Relaxed point defects in Nb4AlC2 (Cmcm)

Each is one defect in a periodic cell, named by the atoms that it adds and removes. Nearby atoms may have rearranged, and its site needn't be the most stable one. Unless it was free, the lattice is the bulk crystal's, which may come from another functional.

P in place of one C atom (Al10C19Nb40P), relaxed in r2SCAN:
70
Lattice="-8.2145 -5.2941 0 16.429 0 0 0 0 11.298" pbc="T T T"
Nb 0 -0.019 0
C -1.643 -1.443 0.686
C 1.643 -1.443 0.686
C 4.907 -1.437 0.684
P 8.214 -1.351 0.725
C 11.522 -1.437 0.684
Nb 6.478 -2.864 1.22
Nb 9.951 -2.864 1.22
Nb -3.284 -2.78 1.207
Nb 0 -2.783 1.196
Nb 3.284 -2.78 1.207
Al 8.214 -4.154 2.822
Al -1.661 -4.149 2.824
Al 1.661 -4.149 2.824
Nb 1.643 -0.902 2.823
Nb 4.938 -0.916 2.834
Nb 11.491 -0.916 2.834
Nb 14.786 -0.902 2.823
Al -4.9 -4.185 2.857
Al 4.9 -4.185 2.857
Nb 8.214 -0.85 3.032
Nb -3.287 -2.772 4.442
Nb 0 -2.793 4.439
Nb 3.287 -2.772 4.442
Nb 6.571 -2.794 4.452
Nb 9.858 -2.794 4.452
C -1.64 -1.442 4.954
C 1.64 -1.442 4.954
C 4.93 -1.444 4.968
C 11.499 -1.444 4.968
C 8.214 -1.465 5.056
Nb 0 -0.015 5.648
Nb 3.288 -0.003 5.647
Nb 13.141 -0.003 5.647
Nb 6.56 0 5.684
Nb 9.868 0 5.684
C 6.571 -3.867 6.342
C 9.858 -3.867 6.342
C -3.288 -3.849 6.329
C 0 -3.846 6.344
C 3.288 -3.849 6.329
Nb -1.646 -2.504 6.854
Nb 1.646 -2.504 6.854
Nb 4.935 -2.522 6.86
Nb 8.214 -2.543 6.885
Nb 11.494 -2.522 6.86
Nb -6.556 -4.429 8.464
Nb -3.287 -4.38 8.456
Nb 0 -4.373 8.475
Nb 3.287 -4.38 8.456
Nb 6.556 -4.429 8.464
Al 0 -1.132 8.453
Al 3.306 -1.138 8.456
Al 6.568 -1.115 8.466
Al 9.861 -1.115 8.466
Al 13.123 -1.138 8.456
Nb 8.214 -2.594 10.007
Nb -1.642 -2.476 10.07
Nb 1.642 -2.476 10.07
Nb 4.935 -2.508 10.074
Nb 11.494 -2.508 10.074
C 6.563 -3.872 10.599
C 9.866 -3.872 10.599
C -3.316 -3.82 10.587
C 0 -3.803 10.588
C 3.316 -3.82 10.587
Nb -1.775 -5.222 11.222
Nb 1.775 -5.222 11.222
Nb 3.272 -0.009 11.291
Nb 13.157 -0.009 11.291
